Relaxed surfaces of Tb2OSeF2 (P63/m)

Miller indices refer to the conventional cell with roughly a = 13.4 Å, c = 3.7 Å. A slab's termination, or an adsorbate's site, needn't be the most stable one. Unless it was free, the lattice is the bulk crystal's, which may come from another functional.

A (0001) slab (36 F, 18 O, 18 Se and 36 Tb atoms), relaxed in r2SCAN with the first 72 atoms held:
108
Lattice="13.3697 0 0 -6.6848 11.5785 0 0 0 28.4693" pbc="T T F"
Tb 9.879 0.64 11.43
F 3.759 0.769 11.43
Tb 6.091 1.356 11.43
F -0.032 2.404 11.43
Tb 2.3 2.703 11.43
F 10.825 2.871 11.43
Tb 9.15 4.596 11.43
O 2.66 4.94 11.43
Se -0.503 5.638 11.43
Tb 4.814 5.626 11.43
O -3.736 6.805 11.43
F 5.471 7.939 11.43
Tb 7.876 8.235 11.43
Se 2.053 8.324 11.43
Se -1.551 9.195 11.43
F 4.619 10.349 11.43
F -4.587 10.404 11.43
O 1.077 11.412 11.43
O 5.608 0.167 13.3
F 2.066 1.23 13.3
F 11.271 1.174 13.3
Se 8.235 2.384 13.3
Tb -1.191 3.343 13.3
Se 4.632 3.254 13.3
F 1.213 3.639 13.3
O 10.421 4.773 13.3
Se 7.187 5.94 13.3
Tb 1.871 5.953 13.3
O 4.025 6.638 13.3
Tb -2.465 6.982 13.3
F -4.14 8.708 13.3
Tb 4.385 8.875 13.3
F 6.717 9.174 13.3
Tb 0.594 10.222 13.3
F 2.926 10.81 13.3
Tb -3.194 10.938 13.3
Tb 9.879 0.64 15.17
F 3.759 0.769 15.17
Tb 6.091 1.356 15.17
F -0.032 2.404 15.17
Tb 2.3 2.703 15.17
F 10.825 2.871 15.17
Tb 9.15 4.596 15.17
O 2.66 4.94 15.17
Se -0.503 5.638 15.17
Tb 4.814 5.626 15.17
O -3.736 6.805 15.17
F 5.471 7.939 15.17
Tb 7.876 8.235 15.17
Se 2.053 8.324 15.17
Se -1.551 9.195 15.17
F 4.619 10.349 15.17
F -4.587 10.404 15.17
O 1.077 11.412 15.17
O 5.608 0.167 17.04
F 2.066 1.23 17.04
F 11.271 1.174 17.04
Se 8.235 2.384 17.04
Tb -1.191 3.343 17.04
Se 4.632 3.254 17.04
F 1.213 3.639 17.04
O 10.421 4.773 17.04
Se 7.187 5.94 17.04
Tb 1.871 5.953 17.04
O 4.025 6.638 17.04
Tb -2.465 6.982 17.04
F -4.14 8.708 17.04
Tb 4.385 8.875 17.04
F 6.717 9.174 17.04
Tb 0.594 10.222 17.04
F 2.926 10.81 17.04
Tb -3.194 10.938 17.04
Se -0.359 5.603 7.836
Se -1.559 9.189 7.798
F 2.702 10.234 9.071
O 3.89 6.699 9.535
Tb -2.389 6.967 9.518
Tb 0.368 10.213 9.545
F 2.371 1.18 9.561
F 10.911 1.338 9.591
Tb -1.258 3.525 9.557
F 1.344 3.64 9.614
O 10.401 4.791 9.632
Tb 1.798 5.876 9.633
F -4.139 8.631 9.595
F 6.537 8.93 9.569
Tb -3.086 10.879 9.577
O 5.612 0.204 9.657
Tb 4.341 8.772 9.656
Se 6.654 3.891 10.076
Se 0.017 7.766 18.394
Tb 9.767 0.627 18.814
Tb 5.987 1.381 18.837
O 2.665 4.966 18.837
O -3.702 6.82 18.813
F 3.824 0.655 18.856
F -0.067 2.797 18.88
Tb 2.421 2.851 18.912
Tb 9.03 4.787 18.923
F 5.404 7.901 18.873
Tb 7.879 8.111 18.893
F -4.477 10.114 18.909
F 4.317 10.381 18.899
O 1.062 11.56 18.934
Tb 4.839 5.551 18.952
F 10.216 2.777 19.397
Se 4.671 3.112 20.634
Se 7.178 5.944 20.671

A (10-10) slab (12 F, 6 O, 6 Se and 12 Tb atoms), relaxed in r2SCAN with the first 14 atoms held:
36
Lattice="3.7398 0 0 0 13.3697 0 0 0 28.1125" pbc="T T F"
Se 2.805 1.551 12.458
F 0.935 6.653 12.478
Tb 0.935 8.985 12.777
F 0.935 4.14 12.944
Se 2.805 11.317 13.328
Tb 2.805 5.494 13.417
F 2.805 7.898 13.713
Tb 0.935 2.465 14.67
O 2.805 3.736 14.847
O 0.935 9.344 15.014
Se 0.935 6.182 15.712
Tb 0.935 11.499 15.7
Se 2.805 0.503 16.014
Tb 2.805 8.556 16.027
Se 0.935 11.933 7.592
Tb 2.805 0.414 8.761
F 0.935 9.063 8.873
F 2.805 2.887 9.296
Tb 2.805 10.238 9.352
O 0.935 1.051 9.864
O 2.805 12.308 10.316
Tb 0.935 3.076 10.72
F 0.935 10.498 10.9
F 2.805 4.542 11.235
F 2.805 8.774 11.314
Tb 0.935 12.725 11.484
O 2.805 10.741 16.649
O 0.935 3.049 16.887
Tb 2.805 4.21 16.967
F 0.935 12.246 17.904
Tb 0.935 1.151 18.24
Se 0.935 8.648 18.386
F 2.805 2.653 18.723
Tb 2.805 10.869 18.902
F 2.805 0.183 19.209
F 0.935 11.219 20.151

A (10-11) slab (36 F, 18 O, 18 Se and 36 Tb atoms), relaxed in r2SCAN:
108
Lattice="13.3697 0 0 6.6848 12.1675 0 0 0 27.1138" pbc="T T F"
F 9.062 11.724 7.824
F 5.966 8.913 8.004
Se 6.72 5.207 8.371
Se 15.376 10.229 8.366
Tb 7.912 9.848 8.519
F 2.343 2.779 8.695
O 9.433 8.408 8.826
O 5.553 1.484 9.023
Se 12.765 7.387 9.194
Tb 3.451 0.936 9.289
F 9.723 0.951 9.295
Tb 4.882 7.268 9.256
O 16.209 6.521 9.362
Tb 7.315 0.232 9.574
Tb 9.033 6.382 9.584
F 6.48 11.226 9.664
F 10.408 4.521 9.755
Tb 17.533 11.047 9.99
Tb 15.55 4.577 10.084
F 9.198 10.845 10.095
F 13.391 4.233 10.339
Tb 6.05 3.305 10.409
O 17.423 8.908 10.537
Tb 10.862 9.05 10.49
Tb 15.206 8.201 10.562
F 3.791 2.81 10.65
O 7.785 1.971 10.828
Tb 9.913 2.605 10.794
Se 7.162 8.249 10.908
F 2.096 0.939 11.213
F 11.32 0.875 11.319
O 10.32 7.055 11.259
Se 11.849 11.83 11.442
Tb 12.208 5.785 11.495
F 14.606 6.086 11.537
Se 4.634 5.653 11.687
Se 15.419 11.148 11.937
Se 8.19 4.845 12.025
F 18.814 10.718 12.014
Tb 7.871 10.971 12.01
F 2.075 3.749 12.319
F 11.24 3.751 12.276
O 9.631 9.6 12.368
O 5.612 2.721 12.589
Tb 4.773 8.537 12.72
Se 12.877 8.516 12.703
Tb 3.479 1.961 12.847
F 9.587 1.889 12.924
O 16.021 7.895 12.861
Tb 7.286 1.33 13.106
Tb 9.107 7.542 13.117
F 13.416 0.277 13.456
F 9.277 12.027 13.494
Tb 15.651 5.78 13.562
F 10.778 5.888 13.62
Tb 17.773 12.135 13.552
F 13.323 5.47 13.658
Tb 6.083 4.417 14.008
Tb 10.948 10.372 13.996
F 3.782 3.858 14.19
Tb 9.891 3.786 14.267
O 17.404 10.019 14.253
Se 7.178 9.399 14.411
Tb 15.281 9.378 14.394
O 7.757 3.026 14.525
O 10.423 8.315 14.746
F 2.13 1.996 14.838
F 11.295 1.999 14.795
Se 5.18 0.902 15.089
Tb 12.184 6.944 15.104
F 14.61 7.197 15.1
Se 4.636 6.767 15.177
Se 8.735 0.094 15.427
F 18.818 11.829 15.577
Tb 7.847 12.13 15.619
Se 8.206 6.085 15.672
F 15.419 4.872 15.794
F 11.273 4.809 15.901
O 9.735 10.86 15.854
Se 12.892 9.665 16.206
Tb 3.457 3.142 16.32
O 5.584 3.777 16.286
F 9.578 2.937 16.463
Tb 9.192 8.864 16.624
O 16.001 9.006 16.576
Tb 18.218 9.714 16.551
Tb 7.32 2.443 16.705
F 13.349 1.514 16.775
Tb 11.189 1.17 17.03
F 10.856 7.069 17.019
Tb 15.891 6.868 17.124
F 2.962 1.226 17.359
Tb 6.054 5.516 17.54
F 13.574 6.689 17.45
Tb 11.021 11.533 17.53
F 3.647 4.797 17.819
Tb 9.919 4.811 17.825
O 17.216 11.394 17.752
Se 7.289 10.528 17.92
Tb 15.172 10.647 17.858
O 7.817 4.264 18.09
O 10.622 9.507 18.287
F 11.027 2.969 18.419
Tb 12.142 8.067 18.595
Se 6.65 0.541 18.743
Se 4.679 7.686 18.748
F 14.088 9.001 19.109
F 10.992 6.191 19.289

A (13-41) slab (60 F, 30 O, 30 Se and 60 Tb atoms), relaxed in r2SCAN:
180
Lattice="13.8829 0 0 -3.4154 17.116 0 0 0 26.7259" pbc="T T F"
F 5.676 9.11 7.65
F 12.592 6.31 7.735
Se -1.628 16.308 7.811
Tb 2.883 2.133 7.999
O 8.72 7.754 7.956
Se -1.668 11.191 7.972
Se 8.452 12.433 7.95
Tb -0.249 13.808 8.029
Tb 9.313 15.421 7.989
O 4.631 1.004 8.333
F 0.603 2.437 8.27
F 4.584 3.571 8.259
O 12.472 0.334 8.354
F 2.199 4.385 8.383
Tb -0.638 8.338 8.379
Tb 9.614 9.694 8.367
Tb 5.867 11.146 8.401
O 1.523 14.81 8.428
F 4.724 6.419 8.544
Se 11.193 3.489 8.609
F 3.763 11.553 8.597
F 5.394 13.369 8.632
Se 7.71 4.761 8.653
F 1.274 12.281 8.743
O 7.359 15.429 8.743
Se 4.264 16.602 8.669
Tb 10.15 6.256 8.824
F 1.089 9.62 8.81
Tb 6.693 7.429 8.908
Tb -0.054 4.536 9.102
O 11.214 8.328 9.07
Tb 10.443 0.48 9.224
Tb 6.338 2.135 9.205
F 0.788 6.826 9.233
F 7.443 9.743 9.253
Tb 3.165 13.668 9.315
Tb 0.992 16.548 9.778
Tb -0.141 1.036 10.006
Tb 3.967 4.928 9.995
Tb 6.916 14.019 10.28
F -0.417 8.785 10.544
O 9.702 10.294 10.451
Tb 0.486 11.014 10.471
F 6.173 11.641 10.491
Se 2.694 1.928 10.705
Tb 10.656 12.295 10.676
Se -0.665 13.897 10.723
Se 9.809 15.168 10.709
O -0.305 3.155 10.782
O 5.574 3.522 10.805
F 1.612 5.043 10.795
F 5.747 6.204 10.83
O 5.85 0.704 10.925
F 3.295 7.022 10.926
F 5.809 8.765 10.851
O 11.736 0.957 11.014
F 4.74 14.239 10.982
F 2.343 15.037 11.03
Se 8.715 2.101 11.116
Se 12.18 6.042 11.115
F 2.29 12.463 11.103
F 6.45 16.168 11.088
Se 8.745 7.326 11.178
Tb 11.257 8.897 11.351
O -1.623 10.948 11.442
Tb 7.659 10.107 11.533
F 8.402 12.367 11.473
Tb 11.463 3.157 11.607
Tb 1.096 7.197 11.587
F 1.805 9.506 11.646
Tb 4.142 16.492 11.605
Tb 7.336 4.693 11.691
Tb 5.133 2.12 12.499
Tb 0.964 3.632 12.592
Tb 4.937 7.436 12.609
F 7.298 14.358 12.662
F 0.658 11.492 12.803
O 10.695 12.924 12.823
Tb 7.985 16.647 12.754
Tb 1.455 13.717 12.93
Se 0.276 0.731 13.084
Se 3.746 4.689 13.146
Tb -2.23 14.98 13.092
Se 0.344 16.537 13.075
O 0.716 5.785 13.261
O 6.644 6.131 13.335
F 2.611 7.71 13.283
F 6.757 8.806 13.261
F 4.326 9.616 13.327
F 6.83 11.386 13.307
F 10.879 1.698 13.443
O 6.846 3.278 13.391
F 3.244 15.138 13.419
F 5.749 16.909 13.399
F 6.733 0.602 13.465
O 12.774 3.624 13.465
Se 9.744 4.72 13.58
Se -0.669 8.677 13.642
Tb -1.578 11.544 13.634
Se 9.73 9.987 13.651
Tb 8.62 12.807 13.796
O -0.62 13.6 13.903
F 9.417 15.032 13.923
Tb 2.09 9.877 13.972
Tb 8.553 1.972 14.117
Tb 12.526 5.776 14.134
F 2.776 12.166 14.064
Tb 8.357 7.288 14.227
Tb 6.154 4.715 15.035
Tb 12.394 2.211 15.139
Tb 2.027 6.252 15.119
Tb 5.933 10.032 15.121
F 8.269 17.019 15.08
Tb 2.415 16.417 15.193
F 1.672 14.158 15.253
O -2.185 15.577 15.284
Tb 2.233 0.511 15.375
Se 4.744 2.083 15.548
Se 1.309 3.366 15.611
Se 4.775 7.307 15.61
F 3.624 10.357 15.638
F 7.784 14.061 15.623
O 1.754 8.452 15.712
F 7.731 11.488 15.696
F 5.334 12.285 15.744
F 10.195 2.387 15.8
O 7.64 8.704 15.801
F 7.681 0.643 15.875
F 7.743 3.204 15.896
F 11.877 4.366 15.931
O 7.915 5.886 15.921
O -0.088 6.254 15.944
Se 10.796 7.48 16.021
Se 0.265 11.357 16.017
Se 10.74 12.628 16.003
Tb -0.582 14.229 16.05
F 0.024 0.623 16.182
F 3.901 14.883 16.235
Tb 9.589 15.511 16.255
O 0.372 16.23 16.275
Tb 3.158 12.505 16.446
Tb 9.523 4.48 16.731
Tb -0.252 8.372 16.719
Tb 9.083 9.977 16.948
Tb 6.91 12.856 17.41
F 12.701 2.583 17.493
Tb 7.152 7.273 17.521
Tb 3.047 8.928 17.502
F 2.632 16.781 17.473
Tb -0.339 4.873 17.624
O 2.276 1.08 17.656
Tb 6.797 1.979 17.818
Tb 3.34 3.153 17.902
F 8.986 16.904 17.916
O 2.715 11.095 17.983
F 8.801 14.244 17.983
Se 5.78 4.647 18.073
Se 2.297 5.919 18.117
Se 5.81 9.922 18.057
F 4.681 13.156 18.094
F 6.311 14.972 18.129
F 8.766 2.989 18.182
Tb 0.245 1.071 18.347
F 11.29 5.023 18.343
O 8.551 11.714 18.298
Tb 4.208 15.378 18.325
O 8.859 8.404 18.393
O 1.018 9.074 18.372
Tb 0.461 16.831 18.359
F 8.906 5.837 18.467
F -0.996 6.971 18.456
Tb 10.607 7.276 18.727
Tb 0.761 11.103 18.737
Tb 10.323 12.716 18.697
O 4.769 1.655 18.77
Se 1.623 14.092 18.776
Se -2.141 15.334 18.754
Se 11.702 10.216 18.915
F 0.898 3.099 18.991
F 7.814 0.298 19.076

A (30-31) slab (48 F, 24 O, 24 Se and 48 Tb atoms), relaxed in r2SCAN:
144
Lattice="13.3697 0 0 6.6848 16.1225 0 0 0 28.1844" pbc="T T F"
F 18.862 15.193 7.869
Tb 7.779 15.595 8.104
F 13.392 1.492 8.354
F 2.481 1.063 8.659
O 9.43 14.483 8.676
Tb 11.175 1.287 8.855
F 11.501 3.468 9.044
F 2.035 4.044 9.067
O 5.644 6.089 9.237
Se 12.873 14.133 9.383
Se 5.177 2.878 9.723
F 9.431 5.506 9.677
Se 4.779 10.921 9.712
Tb 17.997 13.698 9.708
Tb 5.924 8.206 9.905
Tb 10.909 16.058 9.873
Se 8.784 2.237 10.033
Tb 3.681 5.309 9.956
Se 8.377 10.112 10.069
O 15.993 13.362 10.138
O 17.316 15.808 10.142
F 3.724 7.612 10.209
Tb 1.338 2.317 10.323
Tb 7.186 4.922 10.268
Tb 9.278 13.031 10.307
Tb 9.726 7.576 10.518
F 12.284 1.79 10.683
Se 7.12 15.103 10.662
Tb 15.109 15.327 10.681
O 7.636 7.113 10.852
F 13.398 4.104 11.101
Tb 11.051 3.882 11.221
O 2.925 1.116 11.349
F 11.118 9.038 11.399
F 15.397 9.468 11.405
F 10.816 11.822 11.386
O 10.396 14.514 11.415
F 2.58 3.788 11.503
F 11.27 6.193 11.523
F 15.46 6.273 11.583
Tb 15.652 11.68 11.563
F 13.484 11.612 11.813
O 5.526 8.613 11.988
Se 6.167 0.333 12.229
Tb 11.469 0.256 12.285
Tb 12.239 13.392 12.304
F 14.59 13.762 12.306
Se 5.157 5.448 12.415
Tb 16.698 8.07 12.476
Tb 6.067 10.765 12.488
Tb 4.259 2.547 12.584
Se 18.023 13.443 12.554
F 9.486 7.781 12.71
O 16.017 15.943 12.707
O 10.698 2.296 12.825
Se 8.709 4.787 12.889
Tb 9.942 10.216 12.903
F 17.164 10.37 12.949
Tb 9.188 15.674 12.925
Tb 14.552 4.778 13.097
Tb 7.176 7.489 13.07
Se 8.254 12.74 13.062
F 12.141 4.514 13.248
Se 13.877 1.75 13.296
Tb 8.53 1.837 13.31
O 7.737 9.628 13.477
F 13.392 6.727 13.717
Tb 11.106 6.496 13.931
F 11.285 11.859 13.895
F 15.479 11.998 13.933
O 3.728 0.963 14.111
O 2.957 3.734 14.074
F 15.896 6.432 14.111
F 10.843 14.387 14.073
F 11.261 8.822 14.252
F 15.454 8.961 14.29
Tb 15.633 14.324 14.253
F 13.347 14.093 14.467
O 5.633 11.192 14.707
F 7.913 0.183 14.937
Se 6.177 2.947 14.888
Tb 11.525 2.86 14.874
Se 5.116 8.08 15.122
Tb 6.194 13.33 15.115
Tb 12.188 16.042 15.087
F 9.576 10.45 15.236
Tb 4.182 5.145 15.259
Tb 16.797 10.603 15.281
Se 18.031 16.033 15.295
O 9.356 2.401 15.359
O 10.723 4.877 15.477
F 17.254 13.039 15.474
Tb 2.426 2.151 15.6
Se 8.716 7.376 15.63
Tb 7.302 10.055 15.696
Tb 10.041 12.75 15.709
Se 8.213 15.371 15.769
Tb 8.585 4.441 15.9
F 12.15 7.057 15.879
Tb 14.5 7.427 15.88
Se 13.887 4.364 15.955
O 7.843 12.207 16.196
F 13.255 9.208 16.371
Tb 11.087 9.14 16.621
F 11.279 14.547 16.601
F 4.105 0.909 16.682
F 15.47 14.626 16.661
O 3.759 3.581 16.835
O 2.974 6.306 16.769
F 15.923 8.998 16.798
F 11.343 11.351 16.779
F 15.621 11.782 16.785
Tb 9.004 0.815 16.963
F 6.656 0.593 17.083
O 5.734 13.707 17.333
F 7.771 2.908 17.501
Tb 11.63 5.493 17.504
Se 6.249 5.717 17.522
Tb 17.013 13.244 17.667
Tb 5.347 2.38 17.861
Tb 4.092 7.789 17.877
Tb 19.554 15.898 17.916
O 9.424 5.012 18.042
O 10.747 7.457 18.047
F 9.646 13.208 17.975
Se 4.993 10.708 18.115
Se 11.271 2.461 18.152
Tb 9.688 15.51 18.228
Tb 2.46 4.762 18.311
Tb 7.446 12.614 18.28
Se 1.508 1.82 18.461
Tb 8.743 7.122 18.477
Se 8.591 9.899 18.472
F 17.308 15.314 18.508
Se 13.866 6.687 18.801
O 7.725 14.731 18.948
F 4.65 0.653 19.117
F 8.553 1.229 19.14
Tb 8.88 3.41 19.329
F 4.204 3.634 19.525
O 3.94 6.337 19.508
F 6.662 3.205 19.831
Tb 5.591 5.225 20.08
F 7.878 5.627 20.315

A (11-20) slab (24 F, 12 O, 12 Se and 24 Tb atoms), relaxed in r2SCAN with the first 47 atoms held:
72
Lattice="3.7398 0 0 0 23.1569 0 0 0 33.3043" pbc="T T F"
Tb 0.935 2.703 12.043
F 2.805 1.23 12.277
Se 0.935 8.324 12.29
Tb 2.805 5.953 12.472
Se 2.805 13.962 12.792
F 2.805 3.639 13.129
Tb 0.935 19.814 13.152
O 0.935 11.412 13.266
Tb 2.805 10.222 13.749
Se 2.805 17.519 13.84
F 2.805 20.753 14.311
F 0.935 2.404 14.375
Se 0.935 5.638 14.845
Tb 0.935 12.935 14.937
O 2.805 11.745 15.419
Tb 2.805 3.343 15.534
F 0.935 19.518 15.556
Se 0.935 9.195 15.893
Tb 0.935 17.204 16.214
F 2.805 1.174 16.441
Se 2.805 14.833 16.396
F 0.935 21.927 16.409
Tb 2.805 20.454 16.643
Tb 2.805 6.982 16.808
F 0.935 2.871 16.888
O 2.805 18.217 17.002
O 2.805 4.773 17.292
F 0.935 12.347 17.269
Tb 2.805 10.938 17.537
Tb 0.935 0.64 17.834
O 0.935 6.805 18.079
F 2.805 22.388 18.101
O 0.935 16.519 18.368
F 2.805 8.708 18.482
Tb 0.935 4.596 18.563
Tb 0.935 14.282 18.728
F 0.935 10.404 18.929
F 2.805 12.808 18.961
Se 0.935 19.902 18.974
Tb 2.805 17.531 19.157
Se 2.805 2.384 19.477
Tb 0.935 8.235 19.837
F 2.805 15.218 19.814
O 0.935 22.99 19.951
Tb 2.805 21.801 20.433
Se 2.805 5.94 20.525
F 2.805 9.174 20.996
F 0.935 14.314 7.826
Se 0.935 17.43 8.184
Tb 2.805 15.092 8.821
F 0.935 7.883 8.877
Tb 0.935 5.426 9.641
Se 2.805 3.217 9.653
F 0.935 10.291 9.701
F 2.805 12.787 9.771
Tb 2.805 8.763 10.017
Tb 2.805 18.453 10.13
O 2.805 6.549 10.242
F 0.935 14.496 10.298
O 2.805 16.376 10.708
Tb 0.935 12.221 11.102
F 2.805 10.796 11.399
O 0.935 18.448 11.4
O 0.935 4.978 11.729
F 2.805 20.312 11.831
Tb 0.935 16.146 11.915
Tb 0.935 1.361 21.509
O 2.805 0.311 21.987
Se 0.935 20.748 22.502
F 0.935 0.979 23.73
Tb 2.805 22.489 23.996
F 0.935 22.185 25.255

A (30-31) slab (48 F, 24 O, 24 Se and 48 Tb atoms), relaxed in r2SCAN with the first 60 atoms held:
144
Lattice="13.3697 0 0 6.6848 16.1225 0 0 0 28.1844" pbc="T T F"
O 5.608 8.578 11.962
Se 6.182 0.288 12.183
Tb 11.499 0.279 12.192
F 14.583 13.674 12.231
Se 5.134 5.445 12.394
Tb 12.179 13.461 12.437
Tb 3.491 7.998 12.523
Tb 6.091 10.733 12.477
Se 18.001 13.398 12.499
Tb 4.22 2.555 12.591
F 9.611 7.906 12.613
O 16.029 15.91 12.669
O 10.71 2.308 12.83
F 17.128 10.311 12.886
Tb 9.15 15.663 12.908
Se 8.738 4.82 13
Tb 7.279 7.484 13.022
Tb 9.879 10.219 12.975
Tb 14.561 4.756 13.062
Se 8.235 12.773 13.105
Tb 8.556 1.815 13.307
Se 13.872 1.806 13.316
F 12.156 4.543 13.268
O 7.761 9.639 13.537
F 13.402 6.731 13.751
F 11.271 11.904 13.946
F 15.436 11.944 13.908
Tb 11.07 6.517 13.959
O 3.736 0.969 14.128
O 2.949 3.729 14.057
F 15.915 6.397 14.075
F 10.825 14.423 14.109
F 15.468 8.916 14.238
Tb 15.669 14.303 14.225
F 11.304 8.876 14.277
F 13.338 14.088 14.433
O 5.608 11.18 14.647
F 7.898 0.154 14.917
Se 6.182 2.891 14.869
Tb 11.499 2.882 14.877
Se 5.134 8.047 15.08
Tb 12.179 16.064 15.123
Tb 16.861 10.601 15.209
Tb 6.091 13.336 15.163
Se 18.001 16 15.185
Tb 4.22 5.157 15.277
F 9.611 10.508 15.299
O 9.344 2.39 15.354
O 10.71 4.91 15.516
Tb 2.465 2.143 15.594
F 17.128 12.914 15.571
Se 8.738 7.422 15.686
Tb 14.561 7.358 15.747
Tb 7.279 10.087 15.707
Tb 9.879 12.821 15.661
Se 8.235 15.375 15.79
Tb 8.556 4.418 15.993
Se 13.872 4.409 16.002
F 12.156 7.146 15.953
O 7.761 12.242 16.223
F 18.654 15.62 7.759
Se 7.095 12.88 7.956
Tb 7.813 15.476 8.041
F 13.438 1.543 8.378
F 2.497 1.177 8.693
Tb 11.232 1.307 8.806
O 9.699 14.705 8.765
F 11.486 3.519 9.023
F 2.033 4.085 9.047
O 5.691 6.075 9.24
Tb 18.133 13.637 9.573
Se 5.208 2.882 9.736
F 9.534 5.448 9.8
Se 4.576 10.818 9.812
Tb 4.103 0.118 9.929
Tb 3.69 5.316 9.934
Tb 5.96 8.215 9.87
O 15.956 13.386 9.96
Se 8.779 2.2 10.06
O 17.384 15.793 10.145
F 3.776 7.583 10.223
Se 8.323 10.106 10.204
Tb 9.121 13.088 10.192
Tb 1.275 2.335 10.254
Tb 7.222 4.93 10.29
Tb 9.81 7.652 10.463
F 12.268 1.873 10.678
Se 7.154 15.288 10.718
Tb 15.313 15.306 10.721
O 7.717 7.094 10.818
F 13.383 4.151 11.085
Tb 11.036 3.934 11.197
F 11.141 9.166 11.314
O 2.899 1.144 11.372
Tb 15.629 11.605 11.448
F 10.707 11.935 11.403
F 13.381 11.851 11.362
O 10.507 14.549 11.375
F 2.572 3.771 11.472
F 15.361 9.385 11.485
F 11.291 6.245 11.57
F 15.499 6.239 11.578
F 11.24 14.581 16.606
F 15.448 14.575 16.615
F 4.113 0.926 16.713
Tb 11.11 9.214 16.736
F 11.379 11.435 16.699
O 3.786 3.553 16.813
O 2.863 6.271 16.809
F 16.032 8.885 16.781
F 13.358 8.969 16.822
F 15.598 11.654 16.87
Tb 9.018 0.763 16.988
F 6.671 0.546 17.099
O 19.022 13.726 17.366
F 7.787 2.824 17.506
Se 6.215 5.531 17.467
Tb 11.426 5.514 17.464
Tb 16.93 13.168 17.722
Tb 5.41 2.362 17.93
Tb 19.517 15.89 17.894
O 9.355 5.026 18.039
Tb 4.249 7.732 17.993
Se 5.046 10.713 17.98
F 9.594 13.237 17.961
Se 11.275 2.497 18.125
O 10.784 7.434 18.224
Tb 2.582 4.579 18.255
Tb 7.409 12.605 18.314
Tb 9.68 15.504 18.25
Se 1.477 1.815 18.448
Se 8.794 10.002 18.373
F 17.205 15.372 18.384
Tb 8.606 7.182 18.611
O 7.679 14.745 18.945
F 4.652 0.612 19.138
F 8.569 1.178 19.162
Tb 8.822 3.39 19.379
O 3.67 6.115 19.419
F 4.188 3.521 19.492
F 6.616 3.155 19.807
Tb 5.557 5.344 20.144
Se 6.275 7.939 20.228
F 8.085 5.199 20.425
